Relaxed structures: R-3m Bi2Se3(0001) on R-3 NiTiO3(0001)

4 cells of Bi2Se3(0001) on 3 of NiTiO3(0001), with [2-1-10] along [10-10]; the film is strained by +4.8% and +4.8% in the plane and −5.3% along its normal. The learned potential PET-MAD placed the film on the substrate, for up to three pairs of terminations. DFT then relaxed up to 6 Å on each side of the interface, with the rest of the substrate held and the rest of the film rigid, and the same atoms of each slab alone.

The interface (24 Bi, 24 Ni, 72 O, 36 Se and 24 Ti atoms), relaxed in r2SCAN+rVV10:
180
Lattice="7.5276 4.3461 0 -7.5276 4.3461 0 0 0 57.6" pbc="T T F"
Ni -2.51 1.449 6.592
Ni 2.508 1.449 6.592
Ni -0.001 5.795 6.592
O -0.656 1.4 6.946
O -3.394 3.079 6.947
O 1.625 3.079 6.947
O -5.991 4.214 6.945
O -0.972 4.214 6.945
O 4.046 4.214 6.945
O -3.166 5.746 6.946
O 1.853 5.746 6.946
O -0.884 7.425 6.947
Ti -0.001 2.897 7.779
Ti 5.017 2.897 7.779
Ti 2.508 7.243 7.779
Ti 0 -0.001 8.283
Ti -2.51 4.346 8.283
Ti 2.509 4.346 8.283
O 0.718 1.51 9.152
O -1.56 2.97 9.155
O 3.458 2.97 9.155
O -4.175 4.214 9.154
O 0.843 4.214 9.154
O 5.862 4.214 9.154
O -1.791 5.856 9.152
O 3.227 5.856 9.152
O 0.949 7.316 9.155
Ni -2.51 1.449 10.115
Ni 2.508 1.449 10.115
Ni -0.001 5.796 10.115
Ni -5.019 2.898 10.639
Ni -0.001 2.898 10.639
Ni 5.018 2.898 10.639
O -0.968 1.392 11.582
O -3.231 2.812 11.582
O 1.787 2.812 11.582
O -5.838 4.488 11.582
O -0.819 4.488 11.582
O 4.199 4.488 11.582
O -3.477 5.738 11.582
O 1.541 5.738 11.582
O -0.722 7.158 11.582
Ti 0 0 12.377
Ti -2.509 4.346 12.377
Ti 2.509 4.346 12.377
Ti -2.509 1.449 12.993
Ti 2.509 1.449 12.993
Ti 0 5.795 12.993
O 0.819 1.306 13.788
O -1.788 2.983 13.788
O 3.231 2.983 13.788
O -4.05 4.403 13.788
O 0.968 4.402 13.788
O 5.986 4.402 13.788
O -1.69 5.653 13.788
O 3.329 5.652 13.788
O 0.722 7.329 13.788
Ni -5.018 2.897 14.734
Ni 0 2.897 14.734
Ni 5.018 2.897 14.734
Ni 0 0 15.188
Ni -2.509 4.346 15.188
Ni 2.509 4.346 15.188
O -0.819 1.591 16.134
O -3.477 2.841 16.134
O 1.541 2.841 16.134
O -5.74 4.26 16.134
O -0.722 4.26 16.134
O 4.297 4.26 16.134
O -3.329 5.937 16.134
O 1.69 5.937 16.134
O -0.968 7.187 16.134
Ti -2.509 1.449 16.929
Ti 2.509 1.449 16.929
Ti 0 5.795 16.929
Ti -5.018 2.897 17.546
Ti 0 2.897 17.546
Ti 5.018 2.897 17.546
O 0.968 1.505 18.34
O -1.69 2.755 18.34
O 3.329 2.755 18.34
O -4.297 4.432 18.34
O 0.722 4.432 18.34
O 5.74 4.432 18.34
O -1.541 5.851 18.34
O 3.477 5.851 18.34
O 0.819 7.101 18.34
Ni -0.001 0.001 19.306
Ni -2.508 4.348 19.306
Ni 2.509 4.345 19.304
Ni 2.511 1.453 19.751
Ni -0.005 5.797 19.75
Ni 5.02 5.792 19.751
O -0.716 1.388 20.712
O -3.343 3.035 20.688
O 1.666 3.034 20.711
O -5.975 4.284 20.688
O -0.952 4.275 20.712
O 4.068 4.27 20.715
O -3.223 5.736 20.717
O 1.787 5.726 20.685
O -0.847 7.381 20.718
Ti -5.019 2.898 21.55
Ti -0.002 2.9 21.59
Ti 5.017 2.9 21.604
Ti 0.004 0.01 22.08
Ti -2.509 4.342 22.081
Ti 2.5 4.348 22.077
O 0.764 1.501 22.898
O -1.594 2.937 22.894
O 3.427 2.976 22.917
O -4.178 4.22 22.866
O 5.877 4.241 22.917
O 0.828 4.263 22.895
O -1.783 5.831 22.922
O 3.231 5.856 22.857
O 0.944 7.313 22.864
Ni -4.995 5.782 23.502
Ni -0.002 5.829 23.494
Ni 4.99 5.786 23.498
Se -0.032 3.009 25.913
Se 3.872 5.18 25.877
Se -3.86 5.27 25.881
Se -0.081 7.225 25.868
Bi 5.004 3.01 27.304
Bi 1.279 0.905 27.396
Bi -2.482 2.922 27.391
Bi 1.127 5.176 27.399
Se -1.324 0.891 29.225
Se 2.432 2.929 29.222
Se -5.056 3.011 29.23
Se -1.198 5.172 29.222
Bi -0.041 3.004 31.093
Bi -3.804 5.177 31.093
Bi 3.723 5.177 31.093
Bi -0.041 7.35 31.093
Se 1.214 0.829 32.548
Se -2.55 3.002 32.548
Se 4.978 3.002 32.548
Se 1.214 5.175 32.548
Se -1.294 0.83 35.157
Se -5.058 3.003 35.157
Se 2.47 3.003 35.157
Se -1.294 5.176 35.157
Bi -0.039 3.006 36.611
Bi -3.803 5.179 36.611
Bi 3.725 5.179 36.611
Bi -0.039 7.352 36.611
Se 1.214 0.829 38.46
Se -2.549 3.002 38.46
Se 4.978 3.002 38.46
Se 1.214 5.175 38.46
Bi -1.295 0.831 40.31
Bi -5.059 3.004 40.31
Bi 2.469 3.004 40.31
Bi -1.295 5.177 40.31
Se -0.04 3.002 41.766
Se -3.804 5.175 41.766
Se 3.723 5.175 41.766
Se -0.04 7.348 41.766
Se 1.215 0.83 44.375
Se -2.549 3.003 44.375
Se 4.979 3.003 44.375
Se 1.215 5.176 44.375
Bi -1.294 0.833 45.828
Bi -5.058 3.006 45.828
Bi 2.47 3.006 45.828
Bi -1.294 5.179 45.828
Se -0.041 3.007 47.653
Se -3.804 5.18 47.653
Se 3.723 5.18 47.653
Se -0.041 7.353 47.653
Bi 1.211 0.835 49.517
Bi -2.553 3.009 49.517
Bi 4.975 3.009 49.517
Bi 1.211 5.182 49.517
Se -1.298 0.837 50.943
Se -5.062 3.01 50.943
Se 2.466 3.01 50.943
Se -1.298 5.183 50.943

The strained slab of R-3m Bi2Se3(0001) alone (24 Bi and 36 Se atoms), relaxed in r2SCAN+rVV10:
60
Lattice="7.5276 4.3461 0 -7.5276 4.3461 0 0 0 38.4" pbc="T T F"
Se -0.024 3.003 6.684
Se -3.788 5.176 6.684
Se 3.74 5.176 6.684
Se -0.024 7.349 6.684
Bi 1.229 0.832 8.124
Bi -2.534 3.005 8.124
Bi 4.993 3.005 8.124
Bi 1.229 5.178 8.124
Se -1.278 0.829 9.979
Se -5.042 3.002 9.979
Se 2.485 3.002 9.979
Se -1.278 5.175 9.979
Bi -0.032 3.003 11.832
Bi -3.796 5.176 11.832
Bi 3.732 5.176 11.832
Bi -0.032 7.349 11.832
Se 1.223 0.828 13.288
Se -2.541 3.001 13.288
Se 4.987 3.001 13.288
Se 1.223 5.174 13.288
Se -1.285 0.829 15.897
Se -5.049 3.002 15.897
Se 2.478 3.002 15.897
Se -1.285 5.175 15.897
Bi -0.031 3.005 17.35
Bi -3.794 5.178 17.35
Bi 3.733 5.178 17.35
Bi -0.031 7.351 17.35
Se 1.223 0.828 19.199
Se -2.541 3.001 19.199
Se 4.987 3.001 19.199
Se 1.223 5.174 19.199
Bi -1.286 0.83 21.049
Bi -5.05 3.003 21.049
Bi 2.477 3.003 21.049
Bi -1.286 5.176 21.049
Se -0.032 3.001 22.505
Se -3.796 5.174 22.505
Se 3.732 5.174 22.505
Se -0.032 7.347 22.505
Se 1.224 0.829 25.114
Se -2.54 3.002 25.114
Se 4.988 3.002 25.114
Se 1.224 5.175 25.114
Bi -1.285 0.832 26.568
Bi -5.049 3.005 26.568
Bi 2.479 3.005 26.568
Bi -1.285 5.178 26.568
Se -0.032 3.007 28.392
Se -3.796 5.18 28.392
Se 3.732 5.179 28.392
Se -0.032 7.353 28.392
Bi 1.22 0.835 30.256
Bi -2.544 3.008 30.256
Bi 4.984 3.008 30.256
Bi 1.22 5.181 30.256
Se -1.289 0.836 31.682
Se -5.053 3.009 31.682
Se 2.474 3.009 31.682
Se -1.289 5.182 31.682
